Relaxed structures from a DFT study of one CO2 molecule in hydrogenated amorphous silicon carbide (SiC:H) with 42% H (modelled as Si40C44H60)

They can include metastable forms, forms that only their symmetry keeps from distorting, and reference structures, such as a clean host or a free molecule. Many lattices were held, and may come from another functional. Learned potentials proposed many of the starting structures, and made any amorphous part.

A cell of the film with one added CO2 (45 C, 60 H, 2 O and 40 Si atoms), relaxed in r2SCAN+rVV10:
147
Lattice="10.943 0.0954 0.0464 0.0958 11.2304 -0.11 0.0471 -0.1086 11.5707" pbc="T T T"
H 4.737 2.097 0.015
Si 9.603 3.069 0.046
H 0.758 7.305 -0.019
C 7.881 3.928 0.072
Si 8.406 5.713 0.062
H 7.194 7.871 0.123
H 7.903 10.852 0.097
H 3.076 1.064 0.173
C 6.905 6.815 0.23
H 5.615 10.997 0.236
Si 4.023 4.346 0.338
H 10.08 9.651 0.391
C 10.865 10.399 0.551
Si 1.595 9.492 0.689
Si 3.093 6.879 0.793
C 1.401 7.644 0.798
H 2.748 3.848 0.914
H 10.63 5.785 1.087
C 4.501 8.063 1.141
C 6.965 1.762 1.502
C 9.616 5.811 1.507
H 10.618 10.963 1.46
H 6.009 1.228 1.582
Si 6.887 3.679 1.676
C 5.32 4.805 1.656
Si 5.824 6.732 1.722
H 0.911 7.362 1.732
C 10.129 2.871 1.836
H 0.281 2.727 1.852
H 3.066 5.928 1.929
H 9.514 6.787 1.975
H 2.889 11.157 1.957
C 2.508 10.15 2.178
H 9.741 1.965 2.316
H 7.548 1.383 2.356
H 4.83 4.509 2.593
Si 3.885 8.976 2.633
Si 9.498 4.402 2.742
H 9.792 8.64 2.652
H 7.66 7.618 3.013
H 1.842 10.256 3.043
O 1.97 3.97 3.196
C 7.729 4.189 3.305
H 4.651 1.087 3.403
C 1.645 5.067 3.439
C 6.707 7.187 3.368
H 3.218 7.841 3.362
H 0.343 8.367 3.53
C 10.202 8.309 3.613
O 1.317 6.152 3.713
H 10.034 7.243 3.747
H 9.334 0.236 3.838
H 10.354 4.619 3.938
C 5.003 9.67 3.909
H 7.739 3.291 3.951
H 4.623 5.555 4
H 0.152 10.907 3.976
H 2.187 1.421 4.157
H 5.309 2.735 4.333
H 7.528 0.424 4.412
Si 7.011 5.63 4.354
Si 5.103 0.207 4.508
C 10.107 11.075 4.495
Si 6.218 8.507 4.678
C 5.191 5.35 4.918
Si 9.572 9.359 4.985
C 6.789 0.622 5.195
H 2.685 3.643 5.158
H 9.253 5.8 5.205
H 2.485 9.005 5.277
H 6.861 1.683 5.439
H 2.924 6.651 5.436
Si 4.987 3.603 5.483
C 7.77 9.147 5.513
Si 3.888 9.484 5.456
Si 2.523 1.381 5.609
H 9.844 2.334 5.658
C 8.303 5.947 5.74
C 3.846 0.108 5.922
C 3.169 3.146 6.018
H 0.965 5.859 6.05
Si 10.161 0.946 6.094
H 0.319 4.22 6.093
Si 4.239 6.467 6.098
H 1.311 10.836 6.117
C 5.025 8.146 6.227
C 1.052 0.66 6.53
Si 7.416 10.752 6.521
Si 8.435 7.724 6.61
H 0.132 8.04 6.645
C 0.826 4.987 6.694
C 10.125 8.678 6.664
C 6.293 3.652 6.827
Si 7.964 4.55 7.053
H 6.527 2.648 7.19
Si 2.448 4.31 7.365
C 8.959 0.288 7.454
H 5.315 1.616 7.506
H 10.039 3.107 7.483
H 0.149 5.269 7.507
Si 4.536 0.385 7.603
C 3.848 5.55 7.687
C 5.997 10.389 7.822
Si 5.769 8.49 7.943
C 9.112 3.289 8.037
H 1.421 7.112 7.968
H 2.836 9.436 8.038
Si 9.948 9.984 8.073
Si 5.163 4.295 8.197
C 7.501 7.757 8.249
Si 1.386 0.645 8.356
H 0.55 1.758 8.845
Si 7.769 5.963 8.812
C 3.237 0.859 8.938
Si 8.688 1.607 8.866
H 9.46 3.897 8.88
C 1.722 7.315 9
C 0.534 10.414 9.009
C 2.187 3.681 9.122
Si 3.449 6.577 9.215
Si 1.907 9.159 9.201
H 1.261 3.149 9.312
Si 3.769 2.695 9.35
Si 8.224 9.149 9.404
C 6.317 4.925 9.499
C 4.89 7.778 9.484
Si 6.57 10.896 9.508
H 0.987 6.833 9.649
H 2.151 4.579 9.748
C 7.045 1.474 9.79
H 10.048 5.349 9.755
C 9.231 6.032 9.995
H 9.645 7.044 9.995
Si 6.56 3.264 10.405
Si 5.618 6.31 10.497
Si 3.476 0.038 10.637
C 9.534 1.387 10.626
H 8.668 8.645 10.727
Si 10.943 0.205 10.783
C 2.747 9.606 10.773
C 5.299 10.56 10.826
C 4.797 2.867 10.936
C 3.827 5.803 10.925
H 1.211 0.942 11.005
H 10.651 3.883 11.023
Si 4.497 8.874 10.991
Si 7.869 0.964 11.456

A cell of the film with one added CO2 (45 C, 60 H, 2 O and 40 Si atoms), relaxed in r2SCAN+rVV10:
147
Lattice="10.943 0.0954 0.0464 0.0958 11.2304 -0.11 0.0471 -0.1086 11.5707" pbc="T T T"
H 4.729 2.09 -0.001
Si 9.618 3.143 0.02
H 0.725 7.345 0.001
H 7.963 10.917 -0.012
C 7.883 3.977 0.054
Si 8.388 5.771 0.058
H 7.119 7.887 0.062
H 3.067 1.07 0.159
C 6.858 6.833 0.222
H 5.597 11.036 0.22
H 10.143 9.738 0.251
Si 4.011 4.336 0.373
C 10.9 10.484 0.5
Si 1.593 9.534 0.682
Si 3.047 6.87 0.834
C 1.377 7.686 0.809
H 2.773 3.82 1.033
H 10.599 5.916 1.101
C 4.463 8.057 1.171
H 10.589 10.992 1.422
C 7 1.812 1.475
C 9.582 5.898 1.51
H 6.046 1.279 1.561
Si 6.918 3.717 1.668
C 5.329 4.813 1.665
Si 5.801 6.737 1.733
H 0.899 7.402 1.749
O 8.724 9.005 1.733
H 0.331 2.839 1.796
C 10.175 2.955 1.806
C 7.762 9.641 1.908
H 2.96 5.927 1.987
H 9.445 6.854 2.011
H 2.908 11.179 1.961
O 6.793 10.256 2.11
C 2.498 10.184 2.177
H 7.584 1.435 2.329
H 9.821 2.041 2.299
H 4.854 4.511 2.607
Si 9.545 4.48 2.732
Si 3.822 8.966 2.66
H 10.531 8.384 2.871
H 1.817 10.304 3.029
H 7.676 7.533 3.078
C 7.771 4.213 3.305
H 4.669 1.028 3.374
C 6.685 7.17 3.386
H 3.082 7.851 3.354
H 9.314 0.095 3.829
H 7.79 3.301 3.931
H 10.474 4.744 3.869
C 10.582 8.086 3.915
H 0.156 10.833 3.942
H 4.601 5.554 4.005
H 10.354 7.024 4.004
C 4.922 9.613 3.969
H 2.183 1.415 4.113
H 0.683 8.119 4.194
H 5.3 2.721 4.324
H 7.518 0.438 4.403
Si 6.993 5.618 4.367
Si 5.083 0.16 4.505
C 10.116 10.96 4.474
Si 6.186 8.476 4.705
C 5.172 5.34 4.918
Si 9.64 9.244 5.025
H 2.646 3.679 5.092
C 6.771 0.589 5.188
H 9.226 5.789 5.229
H 2.908 6.636 5.389
H 2.436 8.995 5.391
H 6.805 1.648 5.452
Si 4.959 3.595 5.466
C 7.783 9.105 5.492
Si 3.847 9.469 5.511
Si 2.505 1.382 5.571
H 9.814 2.245 5.56
C 8.275 5.946 5.758
C 3.827 0.114 5.919
H 0.994 5.765 5.862
C 3.123 3.163 5.955
Si 10.149 0.879 6.053
H 0.279 4.176 6.095
Si 4.21 6.455 6.096
H 1.324 10.813 6.076
C 5.002 8.127 6.261
C 1.042 0.635 6.484
Si 7.418 10.724 6.506
C 0.808 4.987 6.611
Si 8.404 7.71 6.641
C 6.255 3.653 6.824
H 11.033 8.088 6.808
C 10.097 8.65 6.753
Si 7.926 4.555 7.053
H 6.494 2.652 7.195
H 9.97 3.065 7.327
Si 2.407 4.311 7.329
C 8.95 0.278 7.441
H 0.135 5.39 7.375
H 5.313 1.616 7.499
Si 4.528 0.391 7.592
C 3.801 5.55 7.686
C 5.985 10.384 7.816
C 9.11 3.297 7.962
H 1.386 7.109 7.987
Si 5.738 8.482 7.968
H 2.823 9.43 8.041
Si 9.927 9.99 8.107
Si 5.124 4.299 8.191
Si 1.378 0.645 8.311
C 7.466 7.762 8.272
Si 8.685 1.638 8.832
H 0.534 1.77 8.755
H 9.557 3.905 8.758
Si 7.729 5.964 8.818
C 3.224 0.865 8.919
C 1.686 7.323 9.017
C 0.53 10.438 9.001
C 2.149 3.679 9.092
Si 3.404 6.57 9.232
Si 1.891 9.168 9.204
Si 3.739 2.702 9.342
H 1.226 3.145 9.295
Si 8.195 9.156 9.423
C 6.273 4.934 9.497
C 4.849 7.769 9.505
Si 6.56 10.908 9.502
H 2.11 4.582 9.71
H 0.946 6.855 9.671
C 7.043 1.499 9.767
H 10.002 5.346 9.754
H 9.633 7.058 9.931
C 9.202 6.054 9.979
Si 6.54 3.286 10.399
Si 5.567 6.301 10.51
Si 3.465 0.047 10.621
C 9.554 1.463 10.588
Si 10.975 0.292 10.746
H 8.636 8.651 10.743
C 2.74 9.618 10.768
C 5.288 10.569 10.82
H 1.239 1.048 10.914
C 4.775 2.871 10.936
H 10.658 3.968 11.003
C 3.777 5.79 10.955
Si 4.474 8.878 11.009
Si 7.896 1.037 11.415

A cell of the film with one added CO2 (45 C, 60 H, 2 O and 40 Si atoms), relaxed in r2SCAN+rVV10:
147
Lattice="10.943 0.0954 0.0464 0.0958 11.2304 -0.11 0.0471 -0.1086 11.5707" pbc="T T T"
H 4.748 2.074 0.008
Si 9.636 3.033 0.026
C 7.918 3.89 0.045
Si 8.445 5.678 0.032
H 0.799 7.266 -0.017
H 3.117 1.011 0.133
H 7.235 7.834 0.104
H 7.944 10.808 0.084
C 6.944 6.778 0.197
H 5.659 10.948 0.215
Si 4.071 4.342 0.272
H 10.122 9.616 0.421
C 10.913 10.361 0.566
H 2.712 3.957 0.736
Si 1.645 9.448 0.688
Si 3.134 6.832 0.793
C 1.446 7.602 0.797
H 10.659 5.821 1.08
C 4.55 8.016 1.127
H 6.035 1.204 1.55
C 7.001 1.723 1.482
C 9.638 5.809 1.478
H 10.681 10.933 1.475
C 5.358 4.762 1.623
Si 6.937 3.639 1.654
Si 5.871 6.688 1.695
H 0.973 7.302 1.735
H 0.312 2.67 1.804
C 10.164 2.85 1.816
H 3.078 5.891 1.938
H 2.965 11.107 1.932
H 9.492 6.775 1.962
C 2.573 10.11 2.166
H 7.569 1.332 2.341
H 9.759 1.96 2.313
O 3.252 2.197 2.266
H 4.875 4.483 2.567
Si 3.939 8.927 2.62
C 2.615 3.076 2.697
Si 9.575 4.405 2.719
H 10.235 8.44 2.72
H 7.722 7.557 2.99
H 1.912 10.229 3.033
O 1.987 3.947 3.163
C 7.798 4.151 3.277
C 6.766 7.128 3.342
H 3.25 7.793 3.34
H 4.785 1.013 3.394
C 10.477 8.127 3.74
H 9.42 0.097 3.826
H 0.617 8.183 3.828
H 7.819 3.248 3.916
H 10.47 4.677 3.874
H 10.29 7.059 3.853
C 5.066 9.605 3.898
H 4.67 5.493 3.975
H 0.247 10.805 3.979
H 2.148 1.305 4.2
H 5.364 2.673 4.309
Si 7.066 5.574 4.333
H 7.605 0.364 4.4
Si 5.185 0.138 4.502
C 10.197 10.953 4.489
Si 6.285 8.441 4.657
C 5.245 5.29 4.889
Si 9.684 9.235 4.996
H 2.713 3.613 5.148
C 6.869 0.55 5.189
H 9.302 5.73 5.197
H 2.544 8.956 5.268
H 6.93 1.612 5.438
H 2.975 6.589 5.361
Si 3.951 9.426 5.439
Si 5.038 3.544 5.458
C 7.853 9.065 5.487
Si 2.567 1.311 5.624
H 9.904 2.224 5.614
C 8.351 5.884 5.728
H 1.073 5.666 5.803
C 3.909 0.052 5.904
C 3.215 3.087 5.982
Si 10.223 0.847 6.081
H 0.367 4.082 6.084
Si 4.284 6.41 6.056
H 1.382 10.759 6.136
C 5.082 8.083 6.204
C 1.106 0.582 6.544
Si 7.493 10.678 6.503
C 0.89 4.911 6.577
Si 8.488 7.653 6.609
H 0.181 7.948 6.698
C 10.182 8.597 6.702
C 6.334 3.594 6.808
Si 8.007 4.487 7.033
H 6.563 2.591 7.178
Si 2.488 4.262 7.322
H 0.213 5.334 7.327
C 9.018 0.216 7.447
H 10.073 3.024 7.422
H 5.367 1.562 7.499
Si 4.594 0.327 7.586
C 3.885 5.505 7.651
C 6.059 10.331 7.798
Si 5.82 8.437 7.919
C 9.165 3.225 8
H 1.454 7.06 7.956
H 2.865 9.386 8.03
Si 9.997 9.918 8.087
Si 5.198 4.248 8.169
C 7.545 7.699 8.239
Si 1.431 0.581 8.364
Si 8.737 1.552 8.85
H 0.601 1.7 8.848
H 9.545 3.838 8.826
Si 7.809 5.901 8.79
C 3.286 0.802 8.917
C 1.762 7.262 8.986
C 0.575 10.359 9.024
C 2.22 3.639 9.081
Si 3.494 6.541 9.182
Si 1.946 9.104 9.2
Si 3.802 2.645 9.317
H 1.29 3.114 9.275
Si 8.266 9.087 9.403
C 6.349 4.878 9.476
C 4.932 7.743 9.451
Si 6.619 10.84 9.491
H 1.04 6.769 9.642
H 2.195 4.536 9.709
H 10.087 5.284 9.73
C 7.088 1.423 9.771
H 9.695 6.985 9.949
C 9.275 5.975 9.963
Si 6.594 3.217 10.382
Si 5.664 6.282 10.462
Si 3.526 -0.018 10.615
C 9.575 1.341 10.617
H 8.712 8.586 10.726
Si 10.984 0.159 10.791
C 2.793 9.552 10.765
C 5.346 10.507 10.806
C 4.822 2.828 10.908
C 3.878 5.793 10.892
H 1.25 0.901 11.012
H 10.691 3.842 11.007
Si 4.541 8.823 10.975
Si 7.908 0.92 11.441

A cell of the film with one added CO2 (45 C, 60 H, 2 O and 40 Si atoms), relaxed in r2SCAN+rVV10:
147
Lattice="11.4474 0.0899 0.2457 0.0923 10.924 -0.1013 0.2457 -0.1011 11.2469" pbc="T T T"
Si 3.073 0.961 0.25
C 1.934 2.473 0.176
H 6.293 9.396 0.354
H 2.828 9.475 0.362
C 2.171 10.355 0.398
C 3.372 5.408 0.476
H 5.392 0.524 0.965
C 9.484 5.044 1.014
Si 5.139 5.87 0.972
C 8.635 8.083 0.957
Si 10.482 8.666 0.978
C 10.595 2.052 1.054
H 7.352 2.744 1.051
H 10.486 5.445 1.22
H 4.845 7.29 1.245
H 11.294 7.492 1.402
Si 9.549 0.549 1.526
C 4.504 0.92 1.475
H 2.875 5.401 1.46
Si 0.756 2.482 1.695
H 5.294 3.665 1.788
H 4.772 1.879 1.921
H 9.025 4.845 1.997
Si 1.221 10.352 1.997
H 2.022 8.059 2.133
H 7.078 9.975 2.148
C 10.801 10.113 2.148
H 4.282 0.226 2.296
C 5.558 4.597 2.312
H 7.248 1.055 2.377
H 0.712 3.816 2.353
H 6.646 4.545 2.45
H 5.535 8.014 2.575
Si 7.744 8.75 2.63
C 8.25 1.138 2.812
H 6.595 6.645 2.775
C 2.098 8.908 2.826
C 1.332 1.132 2.86
H 8.465 2.209 2.91
H 3.167 9.15 2.899
H 2.389 1.328 3.077
C 6.366 7.635 3.171
H 10.731 7.904 3.528
H 8.643 6.174 3.626
H 0.825 1.204 3.826
H 3.351 5.128 3.75
H 1.762 8.554 3.796
Si 10.447 9.322 3.837
H 4.394 2.027 3.976
H 7.886 3.542 4.047
Si 4.707 4.539 3.978
H 10.619 4.383 4.131
H 0.789 6.857 4.066
C 8.651 9.397 4.181
Si 8.275 0.434 4.565
H 10.566 1.503 4.583
H 5.202 9.839 4.593
C 4.559 2.806 4.726
C 8.757 6.265 4.714
H 4.218 7.808 4.798
Si 5.617 7.352 4.865
C 0.42 6.536 5.039
C 7.71 3.514 5.128
H 0.827 10.03 5.056
O 2.926 0.072 5.15
Si 10.454 5.444 5.176
C 5.6 5.56 5.266
C 9.832 1.374 5.384
H 1.92 2.353 5.41
H 1.215 5.973 5.53
Si 8.438 7.963 5.459
C 11.304 9.679 5.516
C 2.862 9.94 5.523
Si 7.418 5.273 5.587
Si 6.157 2.53 5.657
C 6.751 0.738 5.77
H 2.703 5.229 5.794
Si 5.927 9.981 5.889
O 2.663 8.888 5.983
Si 3.178 2.795 6.06
Si 9.215 3.018 6.123
C 6.685 8.208 6.14
H 8.206 9.966 6.273
Si 11.356 8.02 6.454
Si 10.291 0.036 6.63
C 3.083 4.573 6.579
C 10.267 4.561 6.827
Si 4.841 5.012 6.916
C 9.579 7.744 6.972
C 8.731 10.407 7.106
H 0.861 2.765 7.325
C 5.764 3.385 7.341
H 4.403 8.899 7.413
C 4.902 9.866 7.432
Si 7.546 0.928 7.482
H 2.486 4.71 7.48
C 7.627 5.67 7.466
H 1.645 6.88 7.531
H 4.144 10.624 7.599
C 8.487 2.53 7.691
H 2.917 0.917 7.8
C 3.405 1.892 7.752
Si 9.375 6.048 7.791
Si 6.602 7.264 7.846
C 0.916 7.664 7.768
H 4.037 7.059 8.011
H 1.517 8.551 7.996
Si 11.463 3.923 8.148
H 0.407 0.645 8.243
Si 7.317 3.949 8.159
C 4.935 6.443 8.152
Si 8.896 8.98 8.204
H 0.846 4.971 8.34
C 10.82 0.408 8.384
H 2.744 2.524 8.369
Si 5.093 2.198 8.633
Si 9.697 1.847 8.902
H 2.074 10.117 8.938
C 6.474 0.818 9.026
Si 5.945 9.965 8.975
C 7.301 8.598 9.124
H 4.87 6.049 9.175
H 2.688 4.232 9.468
Si 10.205 10.089 9.649
C 9.897 6.315 9.65
Si 11.551 7.375 9.66
C 10.849 3.043 9.767
H 10.388 5.355 9.887
H 3.872 0.722 10.128
H 5.019 9.681 10.1
H 1.061 6.442 10.194
H 6.607 6.378 10.226
Si 1.298 10.262 10.204
Si 7.971 1.176 10.264
C 5.037 3.103 10.297
Si 6.787 3.954 10.384
Si 0.562 1.732 10.525
C 11.42 9.028 10.545
Si 3.312 3.765 10.732
H 5.233 2.295 11.014
Si 7.876 9.076 10.999
C 8.948 10.677 11.025
C 6.902 5.718 11.054
H 3.167 6.151 11.184
C 7.961 2.769 11.268
Si 8.764 6.272 11.332
Si 9.816 3.28 11.41

A cell of the film with one added CO2 (45 C, 60 H, 2 O and 40 Si atoms), relaxed in r2SCAN+rVV10:
147
Lattice="11.4474 0.0899 0.2457 0.0923 10.924 -0.1013 0.2457 -0.1011 11.2469" pbc="T T T"
C 1.865 2.499 0.03
C 2.544 7.488 0.089
Si 3.022 1.022 0.197
H 6.245 9.414 0.335
C 2.138 10.427 0.437
H 2.891 9.634 0.458
H 5.335 0.6 0.925
C 3.564 4.802 0.924
C 9.467 5.029 0.949
C 8.581 8.082 0.941
C 10.555 2.057 0.987
H 7.347 2.712 0.987
Si 10.443 8.663 0.982
H 10.481 5.419 1.118
Si 5.235 5.678 1.084
O 2.011 7.388 1.123
H 4.765 7.06 1.297
C 4.457 1.032 1.423
H 2.796 5.406 1.404
H 11.148 7.443 1.419
Si 9.539 0.55 1.507
Si 0.705 2.594 1.566
H 3.673 3.94 1.602
H 4.741 2.01 1.815
H 9.048 4.826 1.947
H 5.917 3.603 1.959
H 0.635 3.977 2.111
H 7.098 10.013 2.127
Si 1.224 10.493 2.055
C 10.818 10.124 2.151
H 4.234 0.381 2.277
H 7.245 1.077 2.361
C 5.906 4.584 2.452
H 5.429 8.163 2.575
Si 7.709 8.765 2.621
H 6.945 4.791 2.727
H 6.441 6.754 2.74
H 3.204 9.174 2.666
C 8.247 1.14 2.797
C 1.276 1.332 2.801
H 8.48 2.205 2.907
H 2.334 1.514 3.035
C 6.245 7.737 3.164
C 2.282 9.421 3.204
H 10.765 7.907 3.52
H 1.854 8.473 3.53
H 3.495 5.118 3.628
H 8.623 6.189 3.589
H 0.754 1.444 3.755
Si 10.477 9.32 3.837
H 4.455 2.011 3.901
H 7.904 3.524 4.021
Si 4.812 4.509 3.965
H 10.608 4.382 4.086
H 0.806 6.85 4.062
H 2.58 9.982 4.096
C 8.665 9.383 4.162
Si 8.268 0.41 4.544
H 10.55 1.464 4.56
H 5.057 9.892 4.583
C 4.588 2.769 4.678
C 8.741 6.269 4.679
Si 5.547 7.371 4.877
C 0.414 6.52 5.025
H 4.129 7.831 4.96
C 7.713 3.506 5.097
Si 10.439 5.44 5.136
H 0.925 9.933 5.163
C 5.602 5.569 5.257
C 9.821 1.346 5.366
H 1.995 2.132 5.362
Si 8.417 7.964 5.437
H 1.192 5.946 5.53
C 11.345 9.661 5.522
Si 6.174 2.503 5.62
Si 7.414 5.272 5.56
C 6.735 0.709 5.737
H 2.715 5.146 5.653
Si 5.838 9.989 5.852
Si 3.202 2.722 6
Si 9.208 2.998 6.094
C 6.654 8.221 6.112
H 8.178 9.941 6.262
Si 11.34 8.002 6.438
C 3.063 4.513 6.471
Si 10.386 10.929 6.51
C 10.251 4.548 6.787
Si 4.819 4.978 6.868
C 9.561 7.728 6.95
C 8.726 10.38 7.082
H 0.834 2.735 7.261
C 5.756 3.36 7.285
H 2.425 4.672 7.341
H 4.276 8.884 7.3
Si 7.531 0.894 7.444
C 7.614 5.659 7.432
C 4.796 9.844 7.382
H 1.644 6.863 7.521
H 4.034 10.603 7.519
C 3.402 1.879 7.717
C 8.464 2.504 7.651
C 0.93 7.667 7.738
H 2.87 0.93 7.804
Si 9.357 6.033 7.759
Si 6.569 7.247 7.812
H 4.019 7.016 7.976
H 1.541 8.555 7.951
Si 7.302 3.934 8.107
Si 11.444 3.895 8.096
C 4.914 6.397 8.101
H 0.394 0.606 8.224
Si 8.866 8.957 8.189
H 2.766 2.568 8.304
H 0.851 4.922 8.302
C 10.803 0.374 8.367
Si 5.09 2.167 8.571
Si 9.669 1.813 8.857
Si 5.87 9.937 8.922
C 6.443 0.778 8.97
H 2.085 10.089 8.978
H 4.857 6.013 9.125
C 7.251 8.585 9.095
H 2.719 4.572 9.591
C 9.874 6.313 9.61
Si 11.523 7.371 9.626
Si 10.188 10.06 9.637
C 10.81 3.023 9.7
H 10.369 5.357 9.854
H 3.832 0.709 10.09
H 0.981 6.38 10.149
H 4.982 9.694 10.081
Si 7.945 1.14 10.215
C 5.012 3.097 10.194
Si 1.281 10.249 10.221
Si 6.762 3.937 10.318
H 6.503 6.368 10.273
O 3.343 7.51 10.314
Si 0.511 1.708 10.453
C 11.409 9.003 10.548
Si 3.309 3.761 10.688
H 5.184 2.32 10.951
C 6.88 5.676 11.04
Si 7.828 9.073 10.979
C 8.928 10.659 11.005
C 7.929 2.745 11.197
Si 9.775 3.268 11.335
Si 8.735 6.265 11.3

A cell of the film with one added CO2 (45 C, 60 H, 2 O and 40 Si atoms), relaxed in r2SCAN+rVV10:
147
Lattice="11.4474 0.0899 0.2457 0.0923 10.924 -0.1013 0.2457 -0.1011 11.2469" pbc="T T T"
C 1.906 2.479 0.12
O 4.474 8.025 0.14
Si 3.045 0.982 0.227
H 6.311 9.533 0.334
H 2.814 6.103 0.399
C 2.116 10.412 0.42
H 2.782 9.556 0.493
C 3.367 5.195 0.66
C 8.626 8.119 0.943
H 5.419 0.779 0.965
C 10.583 2.086 1.038
H 7.371 2.747 1.009
C 9.474 5.069 0.99
Si 10.482 8.694 0.971
H 10.48 5.473 1.172
Si 5.141 5.585 1.185
H 11.292 7.52 1.404
Si 9.549 0.579 1.516
C 4.458 0.947 1.467
H 2.953 4.919 1.642
Si 0.749 2.536 1.655
H 5.64 3.258 1.934
H 9.042 4.86 1.982
Si 1.206 10.429 2.034
H 4.533 1.861 2.055
H 4.702 6.66 2.065
H 7.122 10.033 2.147
C 10.804 10.145 2.147
H 4.322 0.116 2.169
H 0.713 3.893 2.267
H 2.047 8.131 2.344
H 7.253 1.101 2.382
C 5.723 4.257 2.363
H 5.59 8.078 2.461
H 6.79 4.414 2.559
Si 7.776 8.801 2.625
H 6.639 6.716 2.744
C 8.26 1.165 2.808
C 1.318 1.221 2.866
H 8.491 2.232 2.914
C 2.164 9.063 2.916
H 3.227 9.331 2.854
H 2.38 1.399 3.087
C 6.372 7.704 3.126
H 10.788 7.937 3.523
H 3.427 4.975 3.628
H 8.652 6.196 3.592
H 0.804 1.322 3.825
Si 10.498 9.35 3.844
H 4.45 1.912 4.013
H 7.901 3.52 4.038
Si 4.764 4.396 3.953
H 1.957 8.835 3.959
H 10.623 4.393 4.11
H 0.821 6.884 4.072
C 8.696 9.416 4.179
Si 8.294 0.442 4.557
H 10.569 1.52 4.58
H 5.082 9.928 4.558
C 8.757 6.279 4.682
C 4.568 2.704 4.76
Si 5.574 7.356 4.803
H 4.165 7.846 4.836
C 0.425 6.547 5.029
C 7.715 3.514 5.115
C 5.593 5.543 5.186
Si 10.455 5.459 5.152
H 0.95 9.977 5.181
C 9.839 1.385 5.383
H 1.983 2.093 5.447
Si 8.428 7.98 5.431
Si 7.414 5.28 5.544
H 1.208 5.986 5.543
C 11.369 9.696 5.529
Si 6.182 2.504 5.659
H 2.684 5.09 5.652
C 6.765 0.723 5.75
Si 5.863 10.001 5.831
Si 3.192 2.689 6.075
Si 9.218 3.032 6.116
C 6.653 8.218 6.077
H 8.201 9.971 6.268
Si 11.342 8.027 6.44
C 3.062 4.497 6.488
Si 10.313 0.041 6.621
C 10.263 4.578 6.806
Si 4.824 4.979 6.831
C 9.562 7.754 6.95
C 8.747 10.409 7.089
H 0.857 2.781 7.299
C 5.763 3.383 7.318
H 4.304 8.917 7.304
H 2.449 4.692 7.368
C 7.613 5.683 7.42
C 4.829 9.877 7.364
Si 7.559 0.93 7.457
H 1.659 6.92 7.527
H 4.073 10.643 7.486
C 8.478 2.549 7.679
C 0.916 7.699 7.739
C 3.41 1.878 7.796
Si 9.356 6.059 7.764
Si 6.577 7.266 7.788
H 2.9 0.92 7.904
H 4.023 7.019 7.892
H 1.496 8.606 7.955
Si 11.459 3.938 8.127
Si 7.303 3.977 8.142
C 4.918 6.411 8.052
H 0.409 0.649 8.232
Si 8.879 8.984 8.192
H 0.849 4.984 8.318
C 10.819 0.42 8.374
H 2.769 2.563 8.379
Si 5.104 2.198 8.621
Si 9.695 1.86 8.879
Si 5.915 9.991 8.897
H 2.048 10.18 8.945
C 6.475 0.824 8.981
H 4.835 5.995 9.066
C 7.256 8.611 9.087
H 2.706 4.337 9.473
C 9.855 6.337 9.625
Si 11.528 7.39 9.636
Si 10.199 10.101 9.634
C 10.841 3.059 9.742
O 3.042 7.89 9.765
H 10.348 5.379 9.869
H 5.013 9.824 10.049
H 3.855 0.718 10.118
Si 7.972 1.187 10.23
H 0.985 6.409 10.172
Si 1.269 10.28 10.207
C 5.034 3.107 10.27
Si 6.765 3.989 10.378
H 6.454 6.419 10.394
Si 0.534 1.738 10.504
C 11.409 9.036 10.532
C 3.891 7.916 10.564
Si 3.302 3.747 10.701
H 5.225 2.318 11.009
Si 7.87 9.123 10.981
C 8.96 10.705 11.006
C 7.958 2.789 11.223
C 6.832 5.726 11.159
Si 8.726 6.298 11.339
Si 9.806 3.306 11.379
